Relaxed structures from a DFT study of these cases:
- a Si vacancy near the interface of nitrided SiO2 on 4H-SiC(11-20)
- a Si vacancy with added 4 H near the interface of nitrided SiO2 on 4H-SiC(11-20)

They can include metastable forms and reference structures, such as a clean host or a free molecule. Learned potentials proposed many of the starting structures, and made any amorphous part.

A periodic cell (C68H4N12O60Si106, charge -1, net moment 1 μB), relaxed in r2SCAN:
250
Lattice="10.6618 0 0 0 10.0772 0 0.2082 1.0451 27.3764" pbc="T T T"
Si 2.636 0.166 0.602
C 2.723 2.125 0.562
Si 0.947 2.874 0.64
Si 8.017 0.395 0.73
Si 9.951 5.38 0.683
Si 6.195 7.81 0.71
C 6.304 9.683 0.702
Si 6.266 2.846 0.784
Si 4.588 5.279 0.779
Si 0.94 7.835 0.77
N 1.007 9.599 0.849
N 7.853 2.145 0.907
N 0.877 4.637 0.85
N 6.212 4.599 0.894
N 4.622 7.031 0.905
N 10.013 7.131 0.893
C 0.042 2.12 2.133
C 8.936 4.66 2.121
C 7.207 7.164 2.144
C 3.62 9.652 2.127
Si 0.077 0.231 2.174
Si 5.377 0.256 2.204
C 5.348 2.139 2.244
Si 3.583 2.738 2.207
Si 8.912 2.77 2.179
C 3.584 4.634 2.219
Si 1.82 5.265 2.206
Si 7.165 5.276 2.198
C 1.876 7.146 2.216
Si 3.647 7.745 2.212
Si 8.982 7.792 2.179
C 8.964 9.693 2.155
Si 2.721 0.21 3.717
Si 8.071 0.239 3.739
C 2.695 2.11 3.728
C 8.065 2.143 3.749
Si 0.92 2.744 3.729
C 0.938 4.637 3.748
Si 9.824 5.274 3.729
C 9.833 7.176 3.743
Si 6.301 7.791 3.732
C 0.94 9.678 3.74
C 6.287 9.683 3.728
Si 6.272 2.759 3.767
C 6.287 4.653 3.756
Si 4.497 5.266 3.767
C 4.52 7.168 3.765
Si 0.96 7.785 3.757
Si 0.062 0.229 5.29
Si 5.394 0.231 5.279
C 0.052 2.124 5.277
C 5.383 2.126 5.289
Si 3.602 2.743 5.284
Si 8.94 2.751 5.295
C 3.608 4.633 5.292
C 8.943 4.641 5.271
Si 1.831 5.264 5.291
Si 7.167 5.273 5.292
C 1.846 7.161 5.285
C 7.18 7.168 5.264
Si 3.624 7.788 5.298
Si 8.955 7.79 5.286
C 3.614 9.678 5.266
C 8.946 9.679 5.276
C 2.72 2.125 6.825
C 8.05 2.125 6.827
Si 0.943 2.746 6.827
Si 6.272 2.748 6.833
C 0.949 4.635 6.826
C 6.28 4.638 6.823
Si 4.504 5.269 6.835
Si 9.837 5.268 6.822
C 4.511 7.166 6.828
C 9.846 7.162 6.811
Si 0.962 7.785 6.829
Si 6.286 7.791 6.807
C 0.948 9.675 6.828
C 6.275 9.679 6.812
Si 2.724 10.307 6.826
Si 8.053 10.307 6.825
C 7.175 7.169 8.32
C 5.384 2.119 8.361
C 10.715 2.12 8.361
Si 8.936 2.742 8.377
Si 3.61 2.752 8.378
C 3.62 4.641 8.368
C 8.947 4.631 8.355
Si 1.843 5.266 8.37
Si 7.173 5.276 8.36
C 1.862 7.161 8.353
Si 3.637 7.792 8.384
Si 8.955 7.78 8.35
C 3.605 9.682 8.367
C 8.939 9.672 8.357
Si 5.388 10.296 8.369
Si 10.713 10.303 8.378
C 2.714 2.142 9.922
C 8.038 2.109 9.907
Si 0.931 2.739 9.917
Si 6.266 2.758 9.901
C 0.957 4.626 9.902
C 6.285 4.646 9.89
Si 4.514 5.282 9.914
Si 9.842 5.255 9.9
C 4.541 7.177 9.928
C 9.868 7.151 9.863
Si 0.97 7.781 9.891
Si 6.323 7.762 9.898
C 0.932 9.672 9.921
C 6.271 9.652 9.903
Si 2.706 10.32 9.92
Si 8.038 10.292 9.909
N 7.334 7.041 11.15
C 10.692 2.092 11.444
C 5.383 2.169 11.43
C 8.94 4.598 11.434
Si 1.86 5.263 11.439
Si 7.196 5.308 11.403
C 1.853 7.167 11.415
Si 8.939 7.736 11.388
C 8.889 9.625 11.441
Si 5.365 10.326 11.436
Si 8.906 2.703 11.472
Si 3.602 2.79 11.474
C 3.658 4.694 11.464
Si 3.65 7.827 11.484
C 3.574 9.716 11.454
Si 10.677 10.265 11.484
Si 9.866 5.219 12.949
C 9.827 7.099 12.915
C 7.993 2.067 13.041
C 2.662 2.155 13.045
Si 0.878 2.682 13.025
Si 6.269 2.82 12.99
C 0.958 4.599 12.976
C 6.352 4.76 13.01
Si 4.578 5.417 13.022
Si 0.958 7.758 12.965
C 6.155 9.634 12.97
Si 7.97 10.189 13.027
Si 2.67 10.343 13.016
C 4.652 7.356 13.053
C 0.91 9.637 13.072
C 5.994 8.147 13.353
N 2.019 7.109 14.215
N 10.551 1.908 14.313
N 5.228 2.219 14.269
N 3.541 4.683 14.294
N 8.914 9.438 14.338
Si 1.92 5.38 14.397
Si 8.745 7.6 14.402
Si 5.298 10.508 14.373
Si 8.989 2.694 14.535
Si 3.654 2.933 14.453
Si 7.417 5.502 14.455
Si 3.586 7.881 14.49
C 3.595 9.746 14.52
Si 10.506 10.22 14.546
C 9.078 4.565 14.553
H 3.059 10.113 15.402
O 6.311 10.218 15.595
O 0.992 5.132 15.737
O 9.697 7.057 15.708
H 8.401 2.203 15.804
O 6.508 5.127 15.768
Si 10.042 5.456 15.895
O 4.115 7.362 15.946
O 3.14 2.587 15.987
O 0.372 9.852 16.081
O 4.192 4.732 17.101
Si 5.774 5.127 17.181
Si 6.381 10.052 17.161
Si 3.362 3.379 17.394
O 9.603 5.022 17.405
Si 4.621 7.639 17.445
O 5.118 9.167 17.639
O 7.749 9.335 17.584
Si 0.506 9.976 17.695
O 6.453 1.427 17.823
O 5.835 6.622 17.788
O 0.417 1.461 18.095
O 1.937 3.609 18.103
O 6.455 4.043 18.172
O 1.928 9.43 18.252
O 4.26 2.566 18.489
O 3.442 7.365 18.521
O 10.062 9.177 18.591
Si 5.868 2.63 18.688
Si 0.975 2.666 18.998
Si 9.908 5.021 18.981
Si 8.504 9.299 19.002
O 0.457 6.056 19.327
Si 2.725 8.546 19.349
O 10.362 3.543 19.469
O 7.883 8.039 19.805
O 8.64 5.499 19.889
O 8.25 10.611 19.936
O 3.89 9.404 20.07
O 6.34 2.423 20.213
O 1.837 2.133 20.262
O 1.776 7.946 20.523
Si 0.665 6.806 20.747
Si 8.438 6.868 20.753
Si 7.203 1.258 20.939
O 9.898 7.406 21.237
O 6.126 10.214 21.433
Si 4.548 9.826 21.474
Si 2.339 1.847 21.752
O 3.739 1.071 21.911
O 1.048 5.736 21.913
O 7.468 6.62 22.017
O 8.064 1.982 22.115
O 1.159 0.984 22.468
O 4.322 8.601 22.51
O 2.605 3.195 22.62
O 9.688 4.136 22.655
O 7.005 4.226 22.949
Si 8.334 3.29 23.038
Si 0.187 5.179 23.17
Si 6.844 5.807 23.283
O 5.307 6.321 23.542
Si 4.947 7.9 23.82
O 10.181 6.391 23.977
O 6.402 8.546 24.04
Si 1.014 10.851 24.064
Si 2.302 3.405 24.196
O 1.201 4.569 24.265
O 10.127 10.718 24.434
O 1.907 9.599 24.518
O 8.592 2.795 24.568
O 7.691 6.003 24.661
O 1.631 2.071 24.816
O 7.553 10.536 25.016
O 3.598 3.74 25.086
Si 9.097 6.674 25.119
O 4.01 8.238 25.111
O 8.886 8.275 25.061
Si 8.893 1.339 25.194
Si 7.427 8.946 25.195
Si 2.852 9.179 25.762
Si 4.042 3.987 26.619
O 9.535 6.124 26.577
O 6.887 8.4 26.61
O 3.396 10.495 26.608
O 9.171 1.316 26.779
O 5.596 3.468 26.827
H 0.412 3.61 26.781
O 4.113 5.616 26.842
O 1.893 8.369 26.786
H 5.972 11.077 27.189

A periodic cell (C68H4N12O60Si106), relaxed in r2SCAN:
250
Lattice="10.6618 0 0 0 10.0772 0 0.2082 1.0451 27.3764" pbc="T T T"
Si 2.633 0.17 0.6
C 2.721 2.131 0.564
Si 0.945 2.88 0.638
Si 8.013 0.401 0.729
Si 9.948 5.386 0.682
Si 6.193 7.816 0.712
C 6.3 9.69 0.705
Si 6.264 2.853 0.785
Si 4.584 5.286 0.779
Si 0.935 7.841 0.77
N 7.85 2.152 0.912
N 0.873 4.643 0.854
N 6.209 4.605 0.899
N 4.619 7.038 0.91
N 10.008 7.136 0.899
N 1.003 9.605 0.852
C 0.038 2.127 2.136
C 8.932 4.667 2.126
C 3.615 9.659 2.131
Si 0.072 0.238 2.173
Si 5.373 0.263 2.204
C 5.344 2.146 2.248
Si 3.58 2.744 2.205
Si 8.909 2.777 2.178
C 3.58 4.641 2.223
Si 1.817 5.272 2.205
Si 7.162 5.284 2.199
C 1.871 7.153 2.221
C 7.202 7.171 2.152
Si 3.642 7.753 2.211
Si 8.977 7.799 2.18
C 8.959 9.7 2.159
Si 2.716 0.218 3.715
Si 8.066 0.247 3.738
C 2.691 2.118 3.731
Si 0.915 2.751 3.726
Si 9.819 5.282 3.728
C 9.828 7.183 3.749
Si 6.296 7.798 3.734
C 0.935 9.686 3.743
C 6.282 9.691 3.734
C 8.061 2.15 3.753
Si 6.268 2.766 3.767
C 0.933 4.644 3.751
C 6.283 4.66 3.761
Si 4.492 5.274 3.765
C 4.514 7.175 3.77
Si 0.954 7.793 3.756
Si 0.056 0.238 5.286
Si 5.389 0.239 5.278
C 0.048 2.132 5.28
C 5.378 2.134 5.294
Si 3.597 2.751 5.281
Si 8.936 2.759 5.293
C 3.603 4.641 5.295
C 8.938 4.649 5.276
Si 1.826 5.272 5.289
Si 7.163 5.281 5.292
C 1.84 7.17 5.289
C 7.173 7.176 5.275
Si 3.617 7.796 5.295
Si 8.948 7.798 5.286
C 3.609 9.686 5.27
C 8.94 9.687 5.282
C 2.715 2.134 6.828
C 8.045 2.133 6.832
Si 0.937 2.755 6.823
Si 6.267 2.757 6.831
C 0.943 4.643 6.829
C 6.275 4.647 6.83
Si 4.498 5.278 6.831
Si 9.831 5.276 6.819
C 4.503 7.175 6.834
C 9.838 7.17 6.819
Si 0.953 7.794 6.824
Si 6.278 7.799 6.811
C 0.941 9.684 6.832
C 6.269 9.687 6.821
Si 2.717 10.317 6.82
Si 8.047 10.316 6.823
C 7.167 7.176 8.338
C 5.379 2.132 8.368
C 10.709 2.129 8.364
Si 8.932 2.75 8.373
Si 3.604 2.763 8.373
C 8.942 4.639 8.36
C 3.615 4.652 8.372
Si 1.837 5.274 8.365
Si 7.169 5.282 8.359
C 1.85 7.17 8.357
Si 3.624 7.802 8.375
Si 8.947 7.79 8.351
C 3.599 9.692 8.37
C 8.93 9.68 8.364
Si 5.381 10.31 8.365
Si 10.704 10.313 8.373
C 8.034 2.118 9.913
C 2.708 2.155 9.924
Si 0.924 2.747 9.913
Si 6.265 2.768 9.899
C 0.952 4.634 9.904
C 6.284 4.66 9.902
Si 4.51 5.291 9.908
Si 9.836 5.259 9.899
C 4.531 7.187 9.929
C 9.849 7.156 9.875
Si 0.953 7.788 9.883
Si 6.315 7.774 9.902
C 0.921 9.68 9.923
C 6.265 9.666 9.913
Si 2.692 10.335 9.906
Si 8.035 10.302 9.909
N 7.298 7.078 11.216
C 10.688 2.1 11.448
C 5.381 2.172 11.436
C 8.935 4.608 11.443
Si 1.856 5.267 11.432
Si 7.19 5.314 11.415
C 1.842 7.171 11.406
Si 8.939 7.744 11.399
Si 3.611 7.849 11.444
C 3.557 9.73 11.446
Si 5.338 10.334 11.42
Si 8.902 2.706 11.474
Si 3.597 2.796 11.472
C 3.659 4.705 11.467
C 8.884 9.631 11.453
Si 10.674 10.274 11.484
C 9.849 7.101 12.922
C 2.66 2.155 13.046
Si 0.876 2.686 13.025
Si 6.276 2.813 12.991
C 0.964 4.6 12.975
C 6.357 4.763 13.027
Si 9.874 5.22 12.952
Si 4.578 5.39 13.025
C 4.642 7.368 13
Si 0.969 7.761 12.956
C 6.144 9.56 12.953
Si 7.989 10.169 13.049
Si 2.66 10.349 13.007
C 7.989 2.053 13.052
C 0.912 9.64 13.077
C 5.931 8.093 13.23
N 2.047 7.092 14.198
N 10.55 1.918 14.318
N 5.232 2.17 14.253
N 3.557 4.662 14.295
Si 1.936 5.357 14.393
N 8.938 9.427 14.359
Si 5.289 10.482 14.382
Si 8.985 2.7 14.545
Si 3.654 2.908 14.458
Si 7.421 5.527 14.478
Si 8.861 7.603 14.452
Si 3.57 7.883 14.5
C 3.588 9.738 14.511
C 9.082 4.583 14.559
Si 10.529 10.234 14.563
H 3.056 10.108 15.396
O 6.322 10.127 15.562
O 1.024 5.101 15.736
O 9.795 7.045 15.73
H 8.4 2.214 15.814
O 6.511 5.146 15.779
Si 10.079 5.428 15.917
O 4.176 7.36 15.913
O 3.155 2.569 15.988
O 0.401 9.856 16.083
O 4.195 4.721 17.094
Si 6.393 10.038 17.148
Si 5.773 5.122 17.196
Si 3.367 3.366 17.402
O 9.619 4.995 17.41
Si 4.625 7.638 17.443
O 5.118 9.167 17.623
O 7.757 9.327 17.578
O 6.449 1.439 17.743
Si 0.516 9.979 17.709
O 5.829 6.618 17.801
O 0.404 1.464 18.094
O 1.938 3.593 18.098
O 6.462 4.033 18.168
O 1.942 9.453 18.264
O 4.27 2.551 18.484
O 3.413 7.367 18.473
O 10.069 9.161 18.575
Si 5.88 2.611 18.67
Si 0.977 2.657 19.008
Si 9.914 5.01 18.996
Si 8.513 9.282 19.002
O 0.459 6.05 19.325
Si 2.73 8.54 19.349
O 10.368 3.534 19.482
O 7.885 8.02 19.789
O 8.638 5.489 19.886
O 8.259 10.595 19.926
O 3.925 9.358 20.064
O 6.354 2.382 20.184
O 1.845 2.117 20.259
O 1.778 7.939 20.514
Si 0.666 6.801 20.749
Si 8.436 6.858 20.756
Si 7.215 1.236 20.941
O 9.897 7.403 21.228
O 6.14 10.192 21.434
Si 4.562 9.803 21.476
Si 2.348 1.832 21.753
O 3.747 1.051 21.884
O 1.048 5.73 21.91
O 7.465 6.615 22.015
O 8.069 1.976 22.106
O 1.167 0.973 22.469
O 4.324 8.589 22.519
O 2.622 3.179 22.618
O 9.69 4.131 22.647
O 7.007 4.218 22.94
Si 8.337 3.284 23.034
Si 0.189 5.17 23.169
Si 6.844 5.798 23.285
O 5.309 6.311 23.548
Si 4.949 7.889 23.831
O 10.186 6.383 23.977
O 6.403 8.537 24.048
Si 1.019 10.843 24.066
Si 2.31 3.397 24.193
O 1.207 4.557 24.257
O 10.133 10.714 24.439
O 1.912 9.591 24.52
O 8.595 2.789 24.562
O 7.696 5.992 24.659
O 1.641 2.063 24.815
O 7.557 10.531 25.018
O 3.602 3.741 25.086
Si 9.099 6.668 25.117
O 4.013 8.231 25.122
O 8.888 8.268 25.061
Si 8.896 1.336 25.194
Si 7.43 8.941 25.199
Si 2.854 9.175 25.766
Si 4.042 3.992 26.618
O 9.534 6.123 26.58
O 6.894 8.401 26.619
O 3.394 10.493 26.614
O 9.17 1.321 26.781
O 5.594 3.473 26.832
H 0.408 3.615 26.782
O 4.11 5.62 26.845
O 1.892 8.37 26.792
H 5.968 11.083 27.192

A periodic cell (C68H4N12O60Si106, charge +2), relaxed in r2SCAN:
250
Lattice="10.6618 0 0 0 10.0772 0 0.2082 1.0451 27.3764" pbc="T T T"
Si 2.634 0.172 0.589
C 2.725 2.131 0.561
Si 0.95 2.881 0.628
Si 8.017 0.401 0.718
Si 9.951 5.387 0.671
Si 6.194 7.818 0.702
C 6.302 9.69 0.701
Si 6.269 2.854 0.775
Si 4.588 5.287 0.769
Si 0.935 7.843 0.763
N 7.853 2.151 0.912
N 0.875 4.643 0.853
N 6.211 4.606 0.898
N 4.623 7.037 0.911
N 10.011 7.136 0.9
N 1.006 9.605 0.853
C 0.042 2.128 2.134
C 8.935 4.668 2.124
C 3.617 9.66 2.13
Si 0.074 0.24 2.163
Si 5.374 0.265 2.193
C 5.348 2.147 2.247
Si 3.583 2.745 2.193
Si 8.913 2.778 2.168
C 3.583 4.642 2.22
Si 1.82 5.274 2.195
Si 7.166 5.286 2.189
C 1.873 7.154 2.221
C 7.203 7.173 2.151
Si 3.643 7.754 2.201
Si 8.979 7.8 2.171
C 8.961 9.701 2.158
Si 2.718 0.219 3.701
Si 8.069 0.248 3.725
C 2.695 2.118 3.73
Si 0.92 2.752 3.714
C 0.935 4.644 3.75
Si 9.823 5.282 3.716
C 9.83 7.183 3.75
Si 0.956 7.794 3.745
Si 6.298 7.798 3.722
C 0.938 9.686 3.743
C 6.286 9.69 3.732
C 8.064 2.15 3.753
Si 6.272 2.767 3.755
C 6.285 4.66 3.76
Si 4.495 5.274 3.752
C 4.518 7.175 3.769
Si 0.059 0.239 5.273
Si 5.392 0.24 5.264
C 0.051 2.132 5.281
C 5.381 2.133 5.295
Si 3.601 2.751 5.266
Si 8.94 2.76 5.28
C 3.606 4.64 5.294
C 8.941 4.649 5.276
Si 1.828 5.272 5.275
Si 7.167 5.281 5.279
C 1.843 7.169 5.291
C 7.177 7.176 5.277
Si 3.619 7.797 5.28
Si 8.951 7.799 5.274
C 3.612 9.685 5.27
C 8.944 9.687 5.282
C 2.718 2.134 6.83
C 8.048 2.133 6.834
Si 0.941 2.756 6.81
Si 6.272 2.757 6.816
C 0.946 4.644 6.829
C 6.277 4.646 6.83
Si 4.501 5.275 6.815
Si 9.835 5.276 6.805
C 4.509 7.172 6.834
C 9.841 7.17 6.822
Si 0.954 7.795 6.81
Si 6.283 7.798 6.799
C 0.945 9.684 6.834
C 6.274 9.685 6.822
Si 2.718 10.318 6.803
Si 8.052 10.318 6.808
Si 7.174 5.277 8.344
C 7.173 7.173 8.344
Si 3.623 7.802 8.347
Si 8.954 7.79 8.339
Si 5.383 10.313 8.341
C 5.382 2.131 8.372
C 10.713 2.13 8.367
Si 3.606 2.763 8.358
Si 8.937 2.752 8.358
C 8.945 4.64 8.362
C 3.615 4.651 8.371
Si 1.837 5.273 8.351
C 1.853 7.17 8.361
C 3.602 9.691 8.373
C 8.935 9.679 8.367
Si 10.708 10.316 8.358
C 8.039 2.12 9.917
C 2.71 2.155 9.93
Si 0.921 2.75 9.903
Si 6.274 2.766 9.884
C 0.953 4.637 9.907
C 6.284 4.657 9.906
Si 4.513 5.28 9.886
Si 9.837 5.257 9.889
C 4.541 7.179 9.928
C 9.854 7.156 9.885
Si 0.952 7.793 9.868
Si 6.329 7.767 9.89
C 0.923 9.682 9.931
C 6.275 9.662 9.916
Si 2.687 10.341 9.886
Si 8.046 10.309 9.892
N 7.291 7.085 11.246
Si 3.577 7.861 11.349
Si 5.321 10.353 11.346
C 5.382 2.158 11.45
Si 1.845 5.259 11.427
Si 7.192 5.312 11.403
C 1.851 7.171 11.424
Si 8.945 7.742 11.395
C 10.689 2.108 11.455
Si 8.905 2.714 11.464
Si 3.584 2.786 11.471
C 8.934 4.615 11.452
C 3.656 4.704 11.46
C 8.883 9.633 11.452
C 3.568 9.722 11.459
Si 10.684 10.287 11.48
C 9.859 7.117 12.932
Si 0.87 2.699 13.026
Si 6.271 2.795 12.996
C 0.96 4.612 12.981
C 6.339 4.747 13.02
Si 9.868 5.232 12.955
Si 4.56 5.311 13.004
Si 0.971 7.783 12.962
C 5.631 8.286 13.046
C 6.143 9.541 12.994
Si 8.06 10.198 13.038
Si 2.654 10.363 13.016
C 7.985 2.051 13.062
C 2.66 2.165 13.055
C 4.666 7.356 13.074
C 0.915 9.657 13.085
N 2.044 7.11 14.214
N 10.55 1.947 14.329
N 5.224 2.172 14.272
N 3.55 4.681 14.296
Si 1.915 5.365 14.404
N 8.958 9.464 14.357
Si 3.636 2.918 14.481
Si 7.377 5.474 14.484
Si 8.904 7.656 14.455
C 3.565 9.758 14.547
Si 5.253 10.52 14.48
Si 8.98 2.714 14.565
C 9.061 4.61 14.56
Si 3.506 7.915 14.624
Si 10.559 10.27 14.591
H 3.021 10.148 15.418
O 6.339 10.082 15.562
O 0.999 5.13 15.735
O 9.75 7.056 15.744
H 8.392 2.23 15.831
O 6.481 5.12 15.78
O 3.144 2.583 15.995
Si 10.053 5.44 15.95
O 4.178 7.362 15.963
O 0.422 9.856 16.085
O 4.191 4.721 17.101
Si 5.771 5.105 17.226
Si 6.426 10.027 17.174
Si 3.362 3.368 17.435
O 9.597 4.997 17.422
Si 4.65 7.631 17.512
O 5.146 9.162 17.634
O 7.796 9.329 17.573
O 6.449 1.45 17.697
Si 0.539 9.971 17.734
O 5.86 6.607 17.803
O 0.434 1.457 18.088
O 1.93 3.598 18.104
O 6.469 4.015 18.172
O 1.969 9.419 18.243
O 4.277 2.535 18.479
O 3.438 7.351 18.519
O 10.088 9.147 18.576
Si 5.887 2.59 18.68
Si 0.98 2.651 19.028
Si 9.902 5.001 19.024
Si 8.533 9.266 19.021
O 0.448 6.042 19.328
Si 2.734 8.535 19.381
O 10.354 3.516 19.472
O 7.883 7.997 19.769
O 8.621 5.475 19.896
O 8.268 10.581 19.927
O 3.926 9.363 20.072
O 6.363 2.347 20.177
O 1.859 2.111 20.259
O 1.76 7.939 20.517
Si 0.654 6.794 20.762
Si 8.422 6.848 20.768
Si 7.227 1.214 20.961
O 9.884 7.401 21.223
O 6.151 10.169 21.435
Si 4.568 9.799 21.495
Si 2.359 1.829 21.764
O 3.766 1.059 21.884
O 1.041 5.721 21.909
O 7.445 6.614 22.017
O 8.076 1.968 22.11
O 1.18 0.961 22.464
O 4.317 8.581 22.523
O 2.621 3.182 22.615
O 9.691 4.123 22.643
O 7.007 4.212 22.934
Si 8.338 3.281 23.04
Si 0.186 5.16 23.176
Si 6.834 5.788 23.291
O 5.3 6.301 23.554
Si 4.946 7.879 23.837
O 10.181 6.377 23.972
O 6.4 8.531 24.044
Si 1.02 10.837 24.064
Si 2.31 3.394 24.192
O 1.206 4.553 24.262
O 10.132 10.712 24.429
O 1.91 9.583 24.52
O 8.594 2.788 24.567
O 7.691 5.985 24.66
O 1.645 2.056 24.811
O 7.557 10.528 25.02
O 3.605 3.736 25.082
Si 9.095 6.664 25.112
O 4.015 8.224 25.129
O 8.887 8.264 25.058
Si 8.898 1.33 25.189
Si 7.43 8.937 25.192
Si 2.854 9.17 25.762
Si 4.047 3.991 26.608
O 9.532 6.12 26.578
O 6.897 8.396 26.617
O 3.396 10.489 26.614
O 9.177 1.316 26.779
O 5.598 3.471 26.83
H 0.406 3.611 26.777
O 4.112 5.619 26.843
O 1.896 8.366 26.795
H 5.971 11.083 27.186
